Relaxed crystal structures

CuMg14AlO16 (Pmmm), relaxed in r2SCANh:
{"group": "Pmmm", "cell": {"a": 4.166, "b": 8.382, "c": 8.439}, "sites": [["Cu", "1a", 0, 0, 0], ["Mg", "1e", 0, 0.5, 0], ["Mg", "1g", 0, 0.5, 0.5], ["Mg", "2o", 0.5, 0.2472, 0], ["Mg", "2p", 0.5, 0.2499, 0.5], ["Mg", "2s", 0.5, 0, 0.2447], ["Mg", "2t", 0.5, 0.5, 0.248], ["Mg", "4u", 0, 0.2479, 0.2453], ["Al", "1c", 0, 0, 0.5], ["O", "1b", 0.5, 0, 0], ["O", "1d", 0.5, 0, 0.5], ["O", "1f", 0.5, 0.5, 0], ["O", "1h", 0.5, 0.5, 0.5], ["O", "2m", 0, 0.2621, 0], ["O", "2n", 0, 0.2369, 0.5], ["O", "2q", 0, 0, 0.2841], ["O", "2r", 0, 0.5, 0.2559], ["O", "4v", 0.5, 0.2486, 0.2508]]}

NaCuMg28Al2O32 (Cmmm), relaxed in r2SCANh:
{"group": "Cmmm", "cell": {"a": 8.35, "b": 16.821, "c": 8.406}, "sites": [["Na", "2a", 0, 0, 0], ["Cu", "2b", 0.5, 0, 0], ["Mg", "2c", 0.5, 0, 0.5], ["Mg", "2d", 0, 0, 0.5], ["Mg", "4j", 0, 0.2498, 0.5], ["Mg", "8m", 0.25, 0.25, 0.2498], ["Mg", "8n", 0, 0.1227, 0.2499], ["Mg", "8n", 0, 0.3773, 0.2479], ["Mg", "8o", 0.2518, 0, 0.248], ["Mg", "8p", 0.2464, 0.3775, 0], ["Mg", "8q", 0.2494, 0.376, 0.5], ["Al", "4i", 0, 0.2481, 0], ["O", "4e", 0.25, 0.25, 0], ["O", "4f", 0.25, 0.25, 0.5], ["O", "4g", 0.2584, 0, 0], ["O", "4h", 0.2494, 0, 0.5], ["O", "4i", 0, 0.1387, 0], ["O", "4i", 0, 0.3564, 0], ["O", "4j", 0, 0.128, 0.5], ["O", "4j", 0, 0.3714, 0.5], ["O", "4k", 0, 0, 0.2612], ["O", "4l", 0, 0.5, 0.2661], ["O", "8n", 0, 0.249, 0.2361], ["O", "16r", 0.2495, 0.3744, 0.2488]]}

BiCu2Mg28AlO32 (Cmmm), relaxed in r2SCANh:
{"group": "Cmmm", "cell": {"a": 8.414, "b": 17.071, "c": 8.507}, "sites": [["Bi", "2a", 0, 0, 0], ["Cu", "4i", 0, 0.2532, 0], ["Mg", "2c", 0.5, 0, 0.5], ["Mg", "2d", 0, 0, 0.5], ["Mg", "4j", 0, 0.2518, 0.5], ["Mg", "8m", 0.25, 0.25, 0.2479], ["Mg", "8n", 0, 0.1319, 0.2542], ["Mg", "8n", 0, 0.373, 0.2489], ["Mg", "8o", 0.2554, 0, 0.2575], ["Mg", "8p", 0.2444, 0.3682, 0], ["Mg", "8q", 0.2499, 0.1265, 0.5], ["Al", "2b", 0.5, 0, 0], ["O", "4e", 0.25, 0.25, 0], ["O", "4f", 0.25, 0.25, 0.5], ["O", "4g", 0.2747, 0, 0], ["O", "4h", 0.2539, 0, 0.5], ["O", "4i", 0, 0.1299, 0], ["O", "4i", 0, 0.3907, 0], ["O", "4j", 0, 0.125, 0.5], ["O", "4j", 0, 0.3782, 0.5], ["O", "4k", 0, 0, 0.2668], ["O", "4l", 0, 0.5, 0.2417], ["O", "8n", 0, 0.252, 0.2663], ["O", "16r", 0.2491, 0.1244, 0.2484]]}

Cu2Mg28InAlO32 (Cmmm), relaxed in r2SCANh:
{"group": "Cmmm", "cell": {"a": 8.375, "b": 16.975, "c": 8.445}, "sites": [["Cu", "4i", 0, 0.2511, 0], ["Mg", "2c", 0.5, 0, 0.5], ["Mg", "2d", 0, 0, 0.5], ["Mg", "4j", 0, 0.2509, 0.5], ["Mg", "8m", 0.25, 0.25, 0.2476], ["Mg", "8n", 0, 0.1297, 0.2519], ["Mg", "8n", 0, 0.3728, 0.2484], ["Mg", "8o", 0.2531, 0, 0.2539], ["Mg", "8p", 0.2463, 0.3701, 0], ["Mg", "8q", 0.2499, 0.3738, 0.5], ["In", "2a", 0, 0, 0], ["Al", "2b", 0.5, 0, 0], ["O", "4e", 0.25, 0.25, 0], ["O", "4f", 0.25, 0.25, 0.5], ["O", "4g", 0.2653, 0, 0], ["O", "4h", 0.2522, 0, 0.5], ["O", "4i", 0, 0.1205, 0], ["O", "4i", 0, 0.3913, 0], ["O", "4j", 0, 0.1237, 0.5], ["O", "4j", 0, 0.378, 0.5], ["O", "4k", 0, 0, 0.2556], ["O", "4l", 0, 0.5, 0.2396], ["O", "8n", 0, 0.251, 0.264], ["O", "16r", 0.2496, 0.1245, 0.2486]]}

CuMg28AuAl2O32 (Cmmm), relaxed in r2SCANh:
{"group": "Cmmm", "cell": {"a": 8.359, "b": 16.99, "c": 8.452}, "sites": [["Cu", "2a", 0, 0, 0], ["Mg", "2c", 0.5, 0, 0.5], ["Mg", "2d", 0, 0, 0.5], ["Mg", "4j", 0, 0.2494, 0.5], ["Mg", "8m", 0.25, 0.25, 0.25], ["Mg", "8n", 0, 0.1224, 0.2486], ["Mg", "8n", 0, 0.3761, 0.2493], ["Mg", "8o", 0.2477, 0, 0.2504], ["Mg", "8p", 0.2496, 0.1236, 0], ["Mg", "8q", 0.2497, 0.3758, 0.5], ["Au", "2b", 0.5, 0, 0], ["Al", "4i", 0, 0.2482, 0], ["O", "4e", 0.25, 0.25, 0], ["O", "4f", 0.25, 0.25, 0.5], ["O", "4g", 0.2322, 0, 0], ["O", "4h", 0.249, 0, 0.5], ["O", "4i", 0, 0.1422, 0], ["O", "4i", 0, 0.3529, 0], ["O", "4j", 0, 0.128, 0.5], ["O", "4j", 0, 0.3708, 0.5], ["O", "4k", 0, 0, 0.2662], ["O", "4l", 0, 0.5, 0.2739], ["O", "8n", 0, 0.2488, 0.2382], ["O", "16r", 0.2494, 0.3748, 0.2481]]}

Cu2Mg28AlO28(AsO4) (Cmmm), no spin, relaxed in r2SCANh:
{"group": "Cmmm", "cell": {"a": 8.377, "b": 16.945, "c": 8.44}, "sites": [["As", "2a", 0, 0, 0], ["Cu", "4i", 0, 0.2503, 0], ["Mg", "2c", 0.5, 0, 0.5], ["Mg", "2d", 0, 0, 0.5], ["Mg", "4j", 0, 0.2508, 0.5], ["Mg", "8m", 0.25, 0.25, 0.2475], ["Mg", "8n", 0, 0.1293, 0.2512], ["Mg", "8n", 0, 0.3728, 0.2484], ["Mg", "8o", 0.2523, 0, 0.2528], ["Mg", "8p", 0.2469, 0.3705, 0], ["Mg", "8q", 0.25, 0.1262, 0.5], ["Al", "2b", 0.5, 0, 0], ["O", "4e", 0.25, 0.25, 0], ["O", "4f", 0.25, 0.25, 0.5], ["O", "4g", 0.2645, 0, 0], ["O", "4h", 0.2518, 0, 0.5], ["O", "4i", 0, 0.12, 0], ["O", "4i", 0, 0.3912, 0], ["O", "4j", 0, 0.1234, 0.5], ["O", "4j", 0, 0.378, 0.5], ["O", "4k", 0, 0, 0.2542], ["O", "4l", 0, 0.5, 0.2391], ["O", "8n", 0, 0.251, 0.2641], ["O", "16r", 0.2494, 0.1244, 0.2484]]}

KCuMg28Al2O32 (Cmmm), no spin, relaxed in r2SCANh:
{"group": "Cmmm", "cell": {"a": 8.39, "b": 16.901, "c": 8.491}, "sites": [["K", "2a", 0, 0, 0], ["Cu", "2b", 0.5, 0, 0], ["Mg", "2c", 0.5, 0, 0.5], ["Mg", "2d", 0, 0, 0.5], ["Mg", "4j", 0, 0.2504, 0.5], ["Mg", "8m", 0.25, 0.25, 0.2499], ["Mg", "8n", 0, 0.124, 0.253], ["Mg", "8n", 0, 0.3774, 0.2485], ["Mg", "8o", 0.2549, 0, 0.2517], ["Mg", "8p", 0.2436, 0.3763, 0], ["Mg", "8q", 0.2493, 0.3758, 0.5], ["Al", "4i", 0, 0.2488, 0], ["O", "4e", 0.25, 0.25, 0], ["O", "4f", 0.25, 0.25, 0.5], ["O", "4g", 0.2738, 0, 0], ["O", "4h", 0.2507, 0, 0.5], ["O", "4i", 0, 0.1423, 0], ["O", "4i", 0, 0.3553, 0], ["O", "4j", 0, 0.1293, 0.5], ["O", "4j", 0, 0.3711, 0.5], ["O", "4k", 0, 0, 0.2728], ["O", "4l", 0, 0.5, 0.2712], ["O", "8n", 0, 0.2496, 0.2372], ["O", "16r", 0.2499, 0.3746, 0.2483]]}

Cu2Mg28GaAlO32 (Cmmm), relaxed in r2SCANh:
{"group": "Cmmm", "cell": {"a": 8.35, "b": 16.885, "c": 8.4}, "sites": [["Cu", "4i", 0, 0.2507, 0], ["Mg", "2c", 0.5, 0, 0.5], ["Mg", "2d", 0, 0, 0.5], ["Mg", "4j", 0, 0.2502, 0.5], ["Mg", "8m", 0.25, 0.25, 0.2472], ["Mg", "8n", 0, 0.1278, 0.2495], ["Mg", "8n", 0, 0.3728, 0.2482], ["Mg", "8o", 0.2508, 0, 0.2507], ["Mg", "8p", 0.2485, 0.372, 0], ["Mg", "8q", 0.2499, 0.374, 0.5], ["Ga", "2a", 0, 0, 0], ["Al", "2b", 0.5, 0, 0], ["O", "4e", 0.25, 0.25, 0], ["O", "4f", 0.25, 0.25, 0.5], ["O", "4g", 0.2573, 0, 0], ["O", "4h", 0.2507, 0, 0.5], ["O", "4i", 0, 0.111, 0], ["O", "4i", 0, 0.3915, 0], ["O", "4j", 0, 0.1226, 0.5], ["O", "4j", 0, 0.3778, 0.5], ["O", "4k", 0, 0, 0.2443], ["O", "4l", 0, 0.5, 0.2382], ["O", "8n", 0, 0.2502, 0.2623], ["O", "16r", 0.2498, 0.1246, 0.2485]]}

AgCuMg28Al2O32 (Cmmm), relaxed in r2SCANh:
{"group": "Cmmm", "cell": {"a": 8.368, "b": 16.914, "c": 8.44}, "sites": [["Ag", "2a", 0, 0, 0], ["Cu", "2b", 0.5, 0, 0], ["Mg", "2c", 0.5, 0, 0.5], ["Mg", "2d", 0, 0, 0.5], ["Mg", "4j", 0, 0.2503, 0.5], ["Mg", "8m", 0.25, 0.25, 0.2498], ["Mg", "8n", 0, 0.1235, 0.25], ["Mg", "8n", 0, 0.3775, 0.2483], ["Mg", "8o", 0.253, 0, 0.2496], ["Mg", "8p", 0.2471, 0.3769, 0], ["Mg", "8q", 0.2498, 0.3759, 0.5], ["Al", "4i", 0, 0.25, 0], ["O", "4e", 0.25, 0.25, 0], ["O", "4f", 0.25, 0.25, 0.5], ["O", "4g", 0.2681, 0, 0], ["O", "4h", 0.25, 0, 0.5], ["O", "4i", 0, 0.1435, 0], ["O", "4i", 0, 0.3567, 0], ["O", "4j", 0, 0.1287, 0.5], ["O", "4j", 0, 0.3715, 0.5], ["O", "4k", 0, 0, 0.2693], ["O", "4l", 0, 0.5, 0.2681], ["O", "8n", 0, 0.2501, 0.2373], ["O", "16r", 0.2498, 0.1253, 0.2483]]}

Cu2Mg28AlSbO32 (Cmmm), relaxed in r2SCANh:
{"group": "Cmmm", "cell": {"a": 8.409, "b": 17.025, "c": 8.486}, "sites": [["Cu", "4i", 0, 0.248, 0], ["Mg", "2c", 0.5, 0, 0.5], ["Mg", "2d", 0, 0, 0.5], ["Mg", "4j", 0, 0.2485, 0.5], ["Mg", "8m", 0.25, 0.25, 0.2478], ["Mg", "8n", 0, 0.1271, 0.2488], ["Mg", "8n", 0, 0.3689, 0.2535], ["Mg", "8o", 0.2454, 0, 0.256], ["Mg", "8p", 0.2449, 0.1311, 0], ["Mg", "8q", 0.25, 0.1264, 0.5], ["Al", "2a", 0, 0, 0], ["Sb", "2b", 0.5, 0, 0], ["O", "4e", 0.25, 0.25, 0], ["O", "4f", 0.25, 0.25, 0.5], ["O", "4g", 0.2278, 0, 0], ["O", "4h", 0.2468, 0, 0.5], ["O", "4i", 0, 0.1092, 0], ["O", "4i", 0, 0.3736, 0], ["O", "4j", 0, 0.1219, 0.5], ["O", "4j", 0, 0.3755, 0.5], ["O", "4k", 0, 0, 0.241], ["O", "4l", 0, 0.5, 0.263], ["O", "8n", 0, 0.2483, 0.2656], ["O", "16r", 0.2492, 0.3756, 0.2484]]}

LiCuMg28Al2O32 (Cmmm), relaxed in r2SCANh:
{"group": "Cmmm", "cell": {"a": 8.329, "b": 16.805, "c": 8.354}, "sites": [["Li", "2a", 0, 0, 0], ["Cu", "2b", 0.5, 0, 0], ["Mg", "2c", 0.5, 0, 0.5], ["Mg", "2d", 0, 0, 0.5], ["Mg", "4j", 0, 0.2497, 0.5], ["Mg", "8m", 0.25, 0.25, 0.2497], ["Mg", "8n", 0, 0.1221, 0.2478], ["Mg", "8n", 0, 0.3772, 0.2476], ["Mg", "8o", 0.249, 0, 0.2454], ["Mg", "8p", 0.2494, 0.3783, 0], ["Mg", "8q", 0.2497, 0.3761, 0.5], ["Al", "4i", 0, 0.2486, 0], ["O", "4e", 0.25, 0.25, 0], ["O", "4f", 0.25, 0.25, 0.5], ["O", "4g", 0.242, 0, 0], ["O", "4h", 0.2494, 0, 0.5], ["O", "4i", 0, 0.1385, 0], ["O", "4i", 0, 0.3577, 0], ["O", "4j", 0, 0.1273, 0.5], ["O", "4j", 0, 0.372, 0.5], ["O", "4k", 0, 0, 0.255], ["O", "4l", 0, 0.5, 0.2604], ["O", "8n", 0, 0.2492, 0.2361], ["O", "16r", 0.2495, 0.3744, 0.249]]}
